Relaxed crystal structures

BaNd2MnS5 (I4/mcm), relaxed in r2SCAN:
{"group": "I4/mcm", "cell": {"a": 7.912, "c": 13.773}, "sites": [["Ba", "4a", 0, 0, 0.25], ["Nd", "8h", 0.1617, 0.6617, 0], ["Mn", "4b", 0, 0.5, 0.25], ["S", "4c", 0, 0, 0], ["S", "16l", 0.1509, 0.6509, 0.3668]]}

Cd3Mn2S5 (I-4m2), relaxed in r2SCAN:
{"group": "I-4m2", "cell": {"a": 4.064, "c": 28.72}, "sites": [["Cd", "2a", 0, 0, 0], ["Cd", "4e", 0, 0, 0.3944], ["Mn", "4e", 0, 0, 0.2044], ["S", "2c", 0, 0.5, 0.25], ["S", "4f", 0, 0.5, 0.0528], ["S", "4f", 0, 0.5, 0.6588]]}

NdMnSb2 (P4/nmm), relaxed in r2SCAN:
{"group": "P4/nmm", "origin": 2, "cell": {"a": 4.328, "c": 10.96}, "sites": [["Nd", "2c", 0.25, 0.25, 0.2284], ["Mn", "2b", 0.75, 0.25, 0.5], ["Sb", "2a", 0.75, 0.25, 0], ["Sb", "2c", 0.25, 0.25, 0.6653]]}

Ba2Mn3As4 (Imm2), relaxed in r2SCAN:
{"group": "Imm2", "cell": {"a": 50.49, "b": 4.143, "c": 4.199}, "sites": [["Ba", "4c", 0.0518, 0, 0], ["Ba", "4c", 0.3167, 0, -0.0023], ["Mn", "4c", 0.1168, 0, 0.4978], ["Mn", "4c", 0.3837, 0, 0.4979], ["Mn", "4c", 0.2498, 0, 0.4977], ["As", "4c", 0.4128, 0, -0.0021], ["As", "4c", 0.1457, 0, -0.0023], ["As", "4c", 0.2209, 0, -0.0023], ["As", "2a", 0, 0, 0.4825], ["As", "2b", 0, 0.5, 0.1096]]}

Ba2Mn3As4 (P21/m), relaxed in r2SCAN:
{"group": "P2_1/m", "cell": {"a": 5.944, "b": 5.933, "c": 25.115, "beta": 90.82}, "sites": [["Ba", "2e", 0.9753, 0.25, 0.108], ["Ba", "2e", 0.4811, 0.75, 0.0992], ["Ba", "2e", 0.4919, 0.25, 0.3667], ["Ba", "2e", 0.9919, 0.75, 0.3666], ["Mn", "4f", 0.2346, -0.0005, 0.233], ["Mn", "4f", 0.733, -0.0006, 0.233], ["Mn", "4f", 0.2499, 0, 0.5], ["As", "4f", 0.2042, 0.4596, 0.0015], ["As", "2e", 0.4797, 0.25, 0.1741], ["As", "2e", 0.9809, 0.75, 0.1746], ["As", "2e", 0.9872, 0.25, 0.291], ["As", "2e", 0.4874, 0.75, 0.2915], ["As", "2e", 0.9965, 0.25, 0.4418], ["As", "2e", 0.4965, 0.75, 0.4419]]}

Ba2Mn3As4 (Amm2), relaxed in r2SCAN:
{"group": "Amm2", "cell": {"a": 5.934, "b": 50.264, "c": 5.934}, "sites": [["Ba", "4d", 0, 0.0536, -0.0003], ["Ba", "4e", 0.5, 0.0499, 0.5041], ["Ba", "4e", 0.5, 0.1833, 0], ["Ba", "4d", 0, 0.1833, 0.5], ["Mn", "8f", 0.2504, 0.1165, 0.2508], ["Mn", "8f", 0.2505, 0.1165, 0.7495], ["Mn", "8f", 0.25, 0.25, 0.25], ["As", "4c", 0.2106, 0, 0.2345], ["As", "4c", 0.2902, 0, 0.8228], ["As", "4e", 0.5, 0.0873, 0.0005], ["As", "4d", 0, 0.0871, 0.4998], ["As", "4d", 0, 0.1455, 0], ["As", "4e", 0.5, 0.1457, 0.5001], ["As", "4d", 0, 0.2209, 0], ["As", "4e", 0.5, 0.2209, 0.5]]}

BaSrMn3As4 (Amm2), relaxed in r2SCAN:
{"group": "Amm2", "cell": {"a": 5.871, "b": 49.073, "c": 5.874}, "sites": [["Sr", "4d", 0, 0.0515, -0.0015], ["Sr", "4e", 0.5, 0.0478, 0.5034], ["Ba", "4e", 0.5, 0.1812, 0.0013], ["Ba", "4d", 0, 0.1812, 0.5013], ["Mn", "8f", 0.2505, 0.1123, 0.2519], ["Mn", "8f", 0.2505, 0.1123, 0.7505], ["Mn", "8f", 0.25, 0.25, 0.2513], ["As", "4c", 0.2137, 0, 0.2351], ["As", "4c", 0.2871, 0, 0.8169], ["As", "4e", 0.5, 0.0819, 0.0015], ["As", "4d", 0, 0.0817, 0.5009], ["As", "4d", 0, 0.1424, 0.0013], ["As", "4e", 0.5, 0.1426, 0.5013], ["As", "4d", 0, 0.2199, 0.0013], ["As", "4e", 0.5, 0.2199, 0.5013]]}

CsLiMnTe2 (I-4m2), relaxed in r2SCAN:
{"group": "I-4m2", "cell": {"a": 4.581, "c": 15.631}, "sites": [["Cs", "2a", 0, 0, 0], ["Mn", "2c", 0, 0.5, 0.25], ["Li", "2d", 0, 0.5, 0.75], ["Te", "4e", 0, 0, 0.3496]]}

Ba2Mn3As4 (Cmmm), relaxed in r2SCAN:
{"group": "Cmmm", "cell": {"a": 5.94, "b": 50.188, "c": 5.942}, "sites": [["Ba", "4i", 0, 0.4483, 0], ["Ba", "4j", 0, 0.0519, 0.5], ["Ba", "4i", 0, 0.1833, 0], ["Ba", "4j", 0, 0.3167, 0.5], ["Mn", "16r", 0.2502, 0.1164, 0.2501], ["Mn", "8m", 0.25, 0.25, 0.25], ["As", "8o", 0.2106, 0, 0.2134], ["As", "4i", 0, 0.0873, 0], ["As", "4j", 0, 0.413, 0.5], ["As", "4i", 0, 0.3544, 0], ["As", "4j", 0, 0.1456, 0.5], ["As", "4i", 0, 0.2791, 0], ["As", "4j", 0, 0.2209, 0.5]]}

Ba2Mn3As4 (Ibam), relaxed in r2SCAN:
{"group": "Ibam", "cell": {"a": 6.094, "b": 12.217, "c": 11.874}, "sites": [["Ba", "8j", 0.2362, 0.1216, 0], ["Mn", "4b", 0.5, 0, 0.25], ["Mn", "8g", 0, 0.2508, 0.25], ["As", "16k", 0.2471, 0.3732, 0.1428]]}
